Relaxed structures from a DFT study of Hf on Te's site in free-standing monolayer 2H-MoTe2

They can include metastable forms and reference structures, such as a clean host or a free molecule. Learned potentials proposed many of the starting structures, and made any amorphous part.

A slab (HfMo81Te161), relaxed in r2SCAN+rVV10:
243
Lattice="31.8562 0 0 -15.9281 27.5883 0 0 0 20" pbc="T T F"
Te 0 2.044 8.054
Te 3.578 2.015 8.189
Te 28.278 2.014 8.188
Te -1.764 5.157 8.189
Te 1.764 5.157 8.189
Te -14.113 26.548 8.189
Te 14.114 26.548 8.189
Te 7.082 2.046 8.308
Te 10.619 2.045 8.339
Te 21.237 2.045 8.339
Te 24.774 2.046 8.308
Te 5.303 5.106 8.295
Te 8.847 5.109 8.331
Te 12.387 5.11 8.35
Te 19.469 5.11 8.35
Te 23.009 5.109 8.33
Te 26.553 5.105 8.295
Te -3.543 8.175 8.309
Te 0 8.21 8.277
Te 3.543 8.176 8.309
Te 7.078 8.173 8.331
Te 10.618 8.174 8.348
Te 21.238 8.174 8.348
Te 24.778 8.173 8.331
Te -5.311 11.239 8.34
Te 5.311 11.239 8.339
Te 8.849 11.238 8.35
Te -1.774 11.253 8.322
Te 1.773 11.253 8.321
Te -3.542 14.308 8.346
Te 0 14.312 8.341
Te 3.542 14.308 8.344
Te 1.77 17.372 8.349
Te 12.39 17.371 8.35
Te 15.929 17.371 8.348
Te -10.62 20.435 8.34
Te -7.077 20.432 8.346
Te 3.538 20.435 8.349
Te 7.077 20.432 8.344
Te 10.62 20.435 8.338
Te 14.159 20.437 8.33
Te 17.698 20.437 8.331
Te -12.389 23.498 8.309
Te -8.839 23.491 8.322
Te -5.304 23.498 8.341
Te -1.768 23.501 8.35
Te 1.768 23.501 8.349
Te 5.303 23.498 8.34
Te 8.839 23.491 8.32
Te 12.389 23.497 8.308
Te 15.928 23.508 8.295
Te -10.587 26.548 8.277
Te 10.587 26.548 8.276
Te -7.065 26.563 8.322
Te -3.535 26.567 8.345
Te 3.535 26.567 8.344
Te 7.065 26.563 8.32
Te 14.158 2.046 8.351
Te 17.698 2.045 8.351
Te 15.928 5.11 8.355
Te 14.158 8.175 8.356
Te 17.698 8.175 8.356
Te 12.389 11.24 8.356
Te 15.928 11.24 8.359
Te 19.468 11.239 8.357
Te 23.007 11.238 8.351
Te -7.08 14.304 8.353
Te 7.081 14.304 8.351
Te 10.62 14.305 8.355
Te 14.159 14.305 8.356
Te 17.698 14.305 8.357
Te 21.237 14.304 8.356
Te -8.85 17.369 8.352
Te -5.31 17.369 8.352
Te -1.771 17.372 8.35
Te 5.31 17.37 8.35
Te 8.851 17.37 8.351
Te 19.467 17.371 8.351
Te -3.539 20.434 8.35
Te 0 20.436 8.352
Te 0 26.568 8.351
Mo 0 0.061 9.902
Mo -1.718 3.035 9.903
Mo 1.717 3.035 9.903
Mo 3.536 0.002 10.018
Mo 28.32 0.002 10.017
Mo 0 6.127 10.018
Mo 7.074 -0.001 10.096
Mo 10.614 0 10.131
Mo 14.157 0.001 10.144
Mo 17.699 0.001 10.144
Mo 21.243 0 10.13
Mo 24.782 -0.002 10.095
Mo 5.263 3.052 10.066
Mo 8.833 3.065 10.122
Mo 12.382 3.065 10.141
Mo 15.928 3.066 10.147
Mo 19.474 3.065 10.141
Mo 23.023 3.065 10.121
Mo 26.594 3.052 10.066
Mo -3.505 6.097 10.067
Mo 3.504 6.097 10.066
Mo 7.062 6.121 10.114
Mo 10.608 6.128 10.138
Mo 14.155 6.13 10.148
Mo 17.701 6.13 10.148
Mo 21.248 6.127 10.138
Mo 24.794 6.121 10.114
Mo -5.301 9.183 10.123
Mo -1.766 9.192 10.096
Mo 1.766 9.193 10.096
Mo 5.301 9.183 10.122
Mo 8.841 9.189 10.138
Mo 12.385 9.194 10.149
Mo 19.472 9.194 10.149
Mo 23.015 9.188 10.139
Mo -7.075 12.255 10.143
Mo -3.537 12.257 10.132
Mo 0 12.257 10.124
Mo 3.537 12.257 10.131
Mo 7.075 12.256 10.141
Mo 10.617 12.259 10.149
Mo 21.24 12.259 10.149
Mo -8.849 15.326 10.148
Mo -5.309 15.325 10.145
Mo -1.77 15.325 10.141
Mo 1.77 15.325 10.14
Mo 5.309 15.325 10.144
Mo 8.849 15.327 10.147
Mo 12.389 15.33 10.148
Mo 15.928 15.331 10.149
Mo 19.467 15.33 10.149
Mo -10.622 18.398 10.142
Mo -7.081 18.393 10.145
Mo -3.54 18.392 10.146
Mo 0 18.391 10.145
Mo 3.54 18.392 10.145
Mo 7.081 18.393 10.143
Mo 10.622 18.398 10.141
Mo 14.161 18.403 10.138
Mo 17.696 18.403 10.138
Mo -12.396 21.471 10.122
Mo -8.852 21.462 10.131
Mo -5.311 21.458 10.141
Mo -1.771 21.458 10.145
Mo 1.77 21.458 10.145
Mo 5.311 21.458 10.139
Mo 8.852 21.462 10.13
Mo 12.396 21.471 10.121
Mo 15.928 21.477 10.113
Mo -10.62 24.528 10.096
Mo -7.083 24.525 10.124
Mo -3.541 24.524 10.14
Mo 0 24.524 10.145
Mo 3.541 24.524 10.139
Mo 7.083 24.525 10.123
Mo 10.62 24.528 10.095
Mo -14.17 24.57 10.066
Mo 14.17 24.57 10.066
Mo 15.928 9.195 10.152
Mo 14.158 12.262 10.152
Mo 17.699 12.262 10.152
Hf 0 2.043 11.726
Te 3.406 2.029 11.811
Te 28.45 2.028 11.811
Te -1.69 5 11.81
Te 1.69 5.001 11.811
Te -14.212 26.69 11.81
Te 14.212 26.69 11.81
Te 7.025 2.045 11.885
Te 10.597 2.044 11.925
Te 14.152 2.045 11.938
Te 17.704 2.044 11.938
Te 21.259 2.043 11.924
Te 24.831 2.044 11.885
Te 5.265 5.083 11.875
Te 8.823 5.102 11.92
Te 12.377 5.107 11.936
Te 15.928 5.108 11.942
Te 19.479 5.107 11.936
Te 23.033 5.101 11.92
Te 26.591 5.083 11.875
Te -3.513 8.126 11.886
Te 0 8.135 11.863
Te 3.513 8.127 11.885
Te 7.06 8.156 11.92
Te 10.607 8.168 11.936
Te 14.155 8.172 11.944
Te 17.702 8.172 11.944
Te 21.249 8.167 11.936
Te 24.796 8.155 11.92
Te -5.299 11.221 11.926
Te -1.765 11.218 11.913
Te 1.765 11.218 11.913
Te 5.299 11.221 11.925
Te 8.841 11.231 11.936
Te 12.385 11.238 11.944
Te 15.928 11.24 11.946
Te 19.471 11.237 11.944
Te 23.015 11.23 11.937
Te -7.077 14.299 11.939
Te -3.537 14.295 11.933
Te 0 14.293 11.928
Te 3.537 14.295 11.932
Te 7.077 14.3 11.938
Te 10.618 14.306 11.942
Te 14.158 14.309 11.944
Te 17.698 14.309 11.944
Te 21.238 14.305 11.943
Te -8.853 17.375 11.939
Te -5.311 17.369 11.94
Te -1.77 17.367 11.938
Te 1.77 17.367 11.937
Te 5.311 17.37 11.938
Te 8.853 17.376 11.938
Te 12.393 17.382 11.936
Te 15.928 17.384 11.936
Te 19.463 17.382 11.937
Te -7.086 20.443 11.933
Te -3.543 20.437 11.938
Te 0 20.436 11.939
Te 3.543 20.438 11.937
Te 7.086 20.443 11.932
Te -10.629 20.454 11.925
Te 10.629 20.454 11.924
Te 14.165 20.462 11.919
Te 17.691 20.462 11.92
Te -12.417 23.548 11.885
Te -8.865 23.516 11.913
Te -5.32 23.507 11.929
Te -1.773 23.504 11.938
Te 1.773 23.504 11.937
Te 5.32 23.507 11.927
Te 8.866 23.516 11.912
Te 12.417 23.547 11.885
Te 15.928 23.553 11.875
Te -10.653 26.586 11.862
Te -7.1 26.574 11.913
Te -3.549 26.57 11.933
Te 0 26.569 11.939
Te 3.549 26.569 11.932
Te 7.1 26.573 11.912
Te 10.653 26.586 11.862

A slab (HfMo36Te71, charge -1, net moment 1 μB), relaxed in rev-vdW-DF2:
108
Lattice="21.2289 0 0 -10.6145 18.3848 0 0 0 20" pbc="T T F"
Te 17.609 2.012 8.138
Te -1.786 5.241 8.075
Te -8.732 17.28 8.07
Te 8.777 17.312 8.14
Te 3.535 2.03 8.192
Te 1.757 5.11 8.193
Te -3.549 8.228 8.232
Te -7.031 14.26 8.231
Te 7.073 2.041 8.275
Te 10.602 2.044 8.323
Te 14.126 2.044 8.271
Te 5.271 5.086 8.335
Te 8.827 5.101 8.299
Te 12.371 5.103 8.285
Te 15.938 5.109 8.308
Te 0.006 8.184 8.306
Te 3.535 8.169 8.276
Te 7.061 8.158 8.3
Te 10.6 8.163 8.318
Te 14.146 8.173 8.274
Te -5.296 11.241 8.292
Te 1.776 11.243 8.28
Te 5.303 11.224 8.324
Te 8.835 11.228 8.285
Te 12.381 11.229 8.274
Te -1.755 11.257 8.263
Te -3.511 14.299 8.263
Te 0.011 14.305 8.307
Te 3.537 14.294 8.29
Te 7.065 14.277 8.271
Te 10.625 14.314 8.307
Te -5.291 17.361 8.304
Te -1.758 17.364 8.279
Te 1.764 17.364 8.289
Te 5.285 17.351 8.294
Te -0.086 1.992 8.428
Mo 19.209 3.288 9.901
Mo 10.692 18.054 9.898
Mo 3.458 0.011 10.027
Mo 17.718 0.022 10.033
Mo 1.83 3.099 10.019
Mo -0.03 6.051 10.029
Mo -3.458 6.207 10.037
Mo -8.735 15.351 10.035
Mo 7.11 0.016 10.092
Mo 14.135 0.016 10.095
Mo 5.27 2.981 10.084
Mo 15.935 2.997 10.06
Mo 8.808 3.067 10.114
Mo 12.394 3.075 10.108
Mo 3.447 6.137 10.085
Mo 7.073 6.127 10.114
Mo 10.605 6.102 10.111
Mo 14.129 6.141 10.085
Mo -5.304 9.184 10.084
Mo -1.806 9.227 10.072
Mo 1.799 9.212 10.093
Mo 5.291 9.159 10.115
Mo 8.818 9.199 10.111
Mo 12.396 9.2 10.096
Mo 0.007 12.244 10.098
Mo 10.614 12.231 10.085
Mo -7.081 12.263 10.083
Mo -3.508 12.273 10.087
Mo 3.519 12.265 10.11
Mo 7.091 12.262 10.108
Mo -5.294 15.27 10.071
Mo -1.776 15.332 10.098
Mo 1.788 15.331 10.106
Mo 5.313 15.299 10.095
Mo 8.795 15.368 10.06
Mo -0.002 18.363 10.11
Hf -0.295 1.867 11.436
Te 15.97 5.108 11.814
Te -0.014 8.136 11.825
Te 10.641 14.342 11.814
Te -5.343 17.368 11.824
Te 3.433 2.004 11.896
Te 7.042 2.031 11.924
Te 10.608 2.043 11.901
Te 14.175 2.05 11.912
Te 17.773 2.04 11.875
Te 1.684 5.033 11.898
Te -1.765 5.101 11.887
Te 5.247 5.072 11.86
Te 8.828 5.101 11.93
Te 12.394 5.109 11.92
Te 3.511 8.146 11.925
Te -3.533 8.184 11.901
Te 7.062 8.16 11.93
Te 10.613 8.17 11.896
Te 14.16 8.17 11.904
Te -5.299 11.24 11.878
Te -1.765 11.237 11.909
Te 1.764 11.231 11.922
Te 5.305 11.23 11.902
Te 8.853 11.244 11.92
Te 12.386 11.243 11.904
Te -7.061 14.297 11.9
Te -3.534 14.301 11.908
Te 0.003 14.301 11.895
Te 3.548 14.305 11.921
Te 7.095 14.318 11.912
Te -8.845 17.369 11.887
Te -1.775 17.361 11.922
Te 1.779 17.369 11.921
Te 5.339 17.383 11.86
Te 8.886 17.442 11.871

A slab (HfMo81Te161, charge -1, net moment 1 μB), relaxed in r2SCAN+rVV10:
243
Lattice="31.8562 0 0 -15.9281 27.5883 0 0 0 20" pbc="T T F"
Te 28.224 2.012 8.135
Te -1.792 5.271 8.069
Te -14.021 26.463 8.064
Te 14.086 26.511 8.141
Te 3.546 2.024 8.189
Te 1.757 5.122 8.19
Te -3.56 8.258 8.24
Te -12.324 23.44 8.239
Te 7.084 2.037 8.29
Te 10.613 2.041 8.342
Te 14.153 2.043 8.345
Te 17.69 2.043 8.343
Te 21.226 2.043 8.334
Te 24.746 2.044 8.285
Te 5.274 5.088 8.337
Te 8.833 5.102 8.328
Te 12.376 5.105 8.346
Te 15.917 5.106 8.35
Te 19.457 5.107 8.335
Te 22.996 5.109 8.302
Te 26.558 5.122 8.299
Te 0.002 8.206 8.301
Te 3.536 8.18 8.291
Te 7.065 8.163 8.329
Te 14.145 8.169 8.349
Te 17.686 8.171 8.34
Te 21.228 8.175 8.329
Te 24.767 8.19 8.292
Te 5.304 11.235 8.343
Te 8.839 11.231 8.346
Te 12.377 11.232 8.349
Te 15.917 11.234 8.346
Te 19.459 11.238 8.332
Te 23 11.248 8.317
Te -5.316 11.274 8.308
Te -1.767 11.285 8.286
Te 1.774 11.263 8.304
Te -7.078 14.317 8.317
Te -3.535 14.329 8.314
Te 0.008 14.326 8.327
Te 3.544 14.313 8.334
Te 7.076 14.301 8.346
Te 14.149 14.298 8.341
Te 17.692 14.3 8.332
Te 21.236 14.304 8.328
Te -8.837 17.365 8.317
Te -5.297 17.377 8.325
Te -1.759 17.383 8.329
Te 1.778 17.38 8.337
Te 5.312 17.371 8.347
Te 8.845 17.365 8.344
Te 12.382 17.364 8.336
Te 15.923 17.364 8.329
Te 19.472 17.361 8.317
Te -10.591 20.412 8.308
Te -7.055 20.427 8.314
Te -3.522 20.438 8.328
Te 0.01 20.441 8.341
Te 3.543 20.438 8.343
Te 7.076 20.432 8.34
Te 10.613 20.428 8.334
Te 14.153 20.428 8.303
Te 17.707 20.42 8.292
Te -8.806 23.48 8.286
Te -5.286 23.496 8.326
Te -1.757 23.502 8.337
Te 1.774 23.503 8.343
Te 5.305 23.499 8.341
Te 8.836 23.49 8.318
Te 12.376 23.479 8.285
Te 15.945 23.508 8.299
Te 10.583 26.548 8.289
Te -10.585 26.551 8.299
Te -7.054 26.558 8.302
Te -3.529 26.566 8.334
Te 0.002 26.567 8.347
Te 3.534 26.566 8.34
Te 7.062 26.561 8.317
Te -0.09 1.991 8.427
Te 10.603 8.166 8.352
Te 10.611 14.298 8.35
Mo 29.828 3.309 9.868
Mo 16.024 27.243 9.866
Mo 3.481 -0.002 10.007
Mo 28.322 0.013 10.014
Mo 26.561 3.017 10.045
Mo 1.836 3.102 9.991
Mo -0.031 6.075 10.008
Mo -3.479 6.226 10.018
Mo -14.043 24.528 10.017
Mo 14.125 24.564 10.045
Mo 7.112 0.004 10.087
Mo 14.156 -0.001 10.138
Mo 17.699 0.001 10.139
Mo 24.765 0.01 10.091
Mo 5.272 2.984 10.072
Mo 8.819 3.059 10.119
Mo 12.382 3.063 10.137
Mo 15.922 3.061 10.141
Mo 19.461 3.067 10.131
Mo 23.012 3.074 10.107
Mo 3.45 6.137 10.073
Mo 7.064 6.122 10.117
Mo 10.598 6.114 10.137
Mo 14.144 6.127 10.143
Mo 17.694 6.13 10.136
Mo 21.24 6.125 10.117
Mo 24.764 6.147 10.078
Mo -5.313 9.215 10.082
Mo -1.806 9.24 10.064
Mo 1.789 9.219 10.088
Mo 5.288 9.172 10.12
Mo 8.824 9.186 10.138
Mo 12.377 9.19 10.143
Mo 15.919 9.19 10.139
Mo 19.46 9.196 10.127
Mo 23.011 9.204 10.106
Mo -7.086 12.277 10.108
Mo -3.531 12.285 10.1
Mo 0.001 12.269 10.104
Mo 3.525 12.268 10.123
Mo 7.074 12.257 10.138
Mo 10.608 12.252 10.143
Mo 14.149 12.258 10.139
Mo 17.694 12.26 10.131
Mo 21.235 12.26 10.12
Mo -8.843 15.33 10.116
Mo -5.306 15.332 10.115
Mo -1.769 15.34 10.119
Mo 1.776 15.337 10.128
Mo 5.308 15.325 10.138
Mo 8.842 15.325 10.141
Mo 12.386 15.325 10.136
Mo 15.925 15.322 10.127
Mo 19.465 15.326 10.12
Mo -10.608 18.378 10.108
Mo -7.072 18.392 10.115
Mo -3.529 18.397 10.124
Mo 0.006 18.396 10.132
Mo 3.541 18.397 10.138
Mo 7.081 18.393 10.139
Mo 10.617 18.388 10.132
Mo 14.155 18.399 10.117
Mo 17.707 18.393 10.106
Mo -12.372 21.444 10.081
Mo 15.937 21.442 10.078
Mo -8.823 21.453 10.099
Mo -5.297 21.45 10.118
Mo -1.763 21.46 10.132
Mo 1.776 21.461 10.138
Mo 5.312 21.457 10.137
Mo 8.846 21.46 10.126
Mo 12.398 21.461 10.107
Mo -10.596 24.469 10.063
Mo -7.07 24.519 10.104
Mo -3.527 24.523 10.128
Mo 0.005 24.521 10.138
Mo 3.54 24.525 10.137
Mo 7.083 24.526 10.122
Mo 10.623 24.511 10.091
Mo -5.309 27.572 10.122
Mo 5.309 27.584 10.126
Hf -0.308 1.863 11.363
Te 28.407 2.043 11.829
Te -1.773 5.117 11.839
Te 5.235 5.065 11.844
Te 26.601 5.117 11.795
Te -0.02 8.143 11.805
Te 15.964 23.547 11.795
Te -14.146 26.559 11.84
Te -10.652 26.564 11.805
Te 10.652 26.588 11.846
Te 14.206 26.656 11.824
Te 3.427 1.996 11.857
Te 7.035 2.024 11.9
Te 10.594 2.034 11.912
Te 14.149 2.041 11.934
Te 17.7 2.045 11.932
Te 21.252 2.05 11.911
Te 24.81 2.055 11.883
Te 1.673 5.032 11.858
Te 8.812 5.092 11.923
Te 12.37 5.102 11.934
Te 15.923 5.107 11.931
Te 19.476 5.112 11.922
Te 23.032 5.115 11.899
Te 3.5 8.144 11.901
Te 7.046 8.15 11.923
Te -3.537 8.198 11.872
Te 10.597 8.162 11.928
Te 14.149 8.17 11.936
Te 17.698 8.174 11.928
Te 21.248 8.174 11.905
Te 24.791 8.174 11.885
Te -5.306 11.248 11.885
Te -1.771 11.244 11.892
Te 1.755 11.232 11.907
Te 5.289 11.222 11.913
Te 8.833 11.227 11.934
Te 12.38 11.234 11.936
Te 15.925 11.239 11.928
Te 19.47 11.24 11.92
Te 23.013 11.24 11.907
Te -7.076 14.309 11.911
Te -3.537 14.31 11.909
Te -0.002 14.304 11.908
Te 3.534 14.301 11.926
Te 7.073 14.299 11.934
Te 10.615 14.303 11.931
Te 14.158 14.307 11.929
Te 17.699 14.308 11.92
Te 21.24 14.307 11.91
Te -8.843 17.371 11.91
Te -5.305 17.372 11.911
Te -1.767 17.373 11.921
Te 1.771 17.372 11.929
Te 5.311 17.371 11.931
Te 8.852 17.372 11.933
Te 12.395 17.378 11.923
Te 15.933 17.381 11.905
Te 19.471 17.376 11.907
Te -10.608 20.434 11.885
Te -7.073 20.435 11.908
Te -3.535 20.436 11.921
Te 0.004 20.437 11.928
Te 3.545 20.439 11.933
Te 7.087 20.441 11.93
Te 10.632 20.448 11.911
Te 17.706 20.449 11.885
Te 14.176 20.457 11.899
Te -12.365 23.491 11.871
Te -8.844 23.497 11.891
Te -5.309 23.499 11.907
Te -1.767 23.501 11.929
Te 1.775 23.504 11.933
Te 5.32 23.508 11.924
Te 8.867 23.514 11.909
Te 12.417 23.529 11.884
Te -7.091 26.557 11.907
Te -3.545 26.563 11.926
Te 0.001 26.567 11.931
Te 3.547 26.57 11.929
Te 7.097 26.576 11.91

A slab (HfMo36Te71, charge -2), relaxed in rev-vdW-DF2:
108
Lattice="21.2289 0 0 -10.6145 18.3848 0 0 0 20" pbc="T T F"
Te 8.669 17.246 8.035
Te 1.795 5.21 8.137
Te 3.654 2.04 8.189
Te 17.703 2.014 8.236
Te -1.741 5.08 8.247
Te -8.754 17.374 8.243
Te 7.115 2.047 8.327
Te 14.159 2.031 8.306
Te 5.309 5.124 8.339
Te 8.869 5.106 8.321
Te 12.412 5.099 8.334
Te -3.53 8.158 8.309
Te -0.004 8.168 8.337
Te 3.545 8.221 8.265
Te 7.087 8.18 8.309
Te 10.635 8.171 8.349
Te 14.173 8.158 8.332
Te -1.781 11.234 8.313
Te 1.744 11.246 8.295
Te 5.283 11.234 8.32
Te 8.846 11.242 8.305
Te 12.393 11.246 8.319
Te 6.998 14.243 8.251
Te -7.073 14.298 8.304
Te -3.545 14.297 8.334
Te -0.02 14.297 8.335
Te 3.49 14.286 8.289
Te 5.273 17.346 8.344
Te -5.258 17.355 8.308
Te -1.758 17.363 8.327
Te 1.751 17.354 8.312
Te 10.637 2.041 8.36
Te 15.969 5.07 8.373
Te -5.305 11.225 8.351
Te 10.58 14.35 8.35
Te 0.097 1.928 8.5
Mo 10.408 17.959 9.918
Mo 2.031 3.258 9.969
Mo 14.102 0.009 10.127
Mo 3.639 0.076 10.087
Mo 5.314 3.035 10.109
Mo 15.956 2.959 10.12
Mo 8.858 3.081 10.146
Mo 12.431 3.063 10.148
Mo 19.408 3.063 10.07
Mo -3.44 6.129 10.12
Mo 0.04 6.052 10.074
Mo 7.113 6.149 10.121
Mo 10.634 6.108 10.143
Mo 14.165 6.124 10.145
Mo 3.479 6.211 10.076
Mo -5.287 9.16 10.144
Mo -1.794 9.203 10.125
Mo 1.8 9.219 10.105
Mo 5.298 9.186 10.114
Mo 8.839 9.211 10.125
Mo 12.417 9.208 10.139
Mo -0.014 12.239 10.129
Mo 10.608 12.248 10.113
Mo -7.083 12.272 10.138
Mo -3.525 12.256 10.141
Mo 3.495 12.265 10.117
Mo 7.062 12.254 10.113
Mo 5.268 15.244 10.101
Mo -5.318 15.322 10.133
Mo -1.781 15.328 10.141
Mo 1.764 15.319 10.129
Mo -8.793 15.377 10.095
Mo 8.661 15.36 10.065
Mo -3.514 18.38 10.138
Mo 0.008 18.359 10.146
Mo 7.158 18.36 10.055
Hf 0.323 1.734 11.434
Te 10.562 14.37 11.832
Te 5.33 17.35 11.846
Te -8.869 17.49 11.849
Te 10.635 2.04 11.937
Te 17.797 1.976 11.934
Te 3.507 2.065 11.939
Te 7.075 2.052 11.942
Te -1.676 5.016 11.929
Te 1.783 5.099 11.921
Te 5.279 5.133 11.863
Te 15.99 5.058 11.89
Te 0.014 8.131 11.865
Te 3.532 8.186 11.934
Te 7.075 8.182 11.932
Te 10.623 8.181 11.923
Te -5.308 11.23 11.934
Te 1.756 11.229 11.938
Te 5.286 11.235 11.91
Te 8.842 11.256 11.93
Te 12.374 11.261 11.943
Te -7.104 14.33 11.946
Te -3.553 14.303 11.945
Te -0.009 14.29 11.931
Te 3.515 14.287 11.943
Te 7.029 14.28 11.938
Te -5.304 17.376 11.936
Te 14.189 2.02 11.962
Te 8.849 5.118 11.954
Te 12.411 5.102 11.96
Te -3.509 8.141 11.955
Te 14.171 8.162 11.957
Te -1.769 11.223 11.952
Te 1.771 17.347 11.958
Te 8.804 17.345 11.965
Te -1.768 17.363 11.959
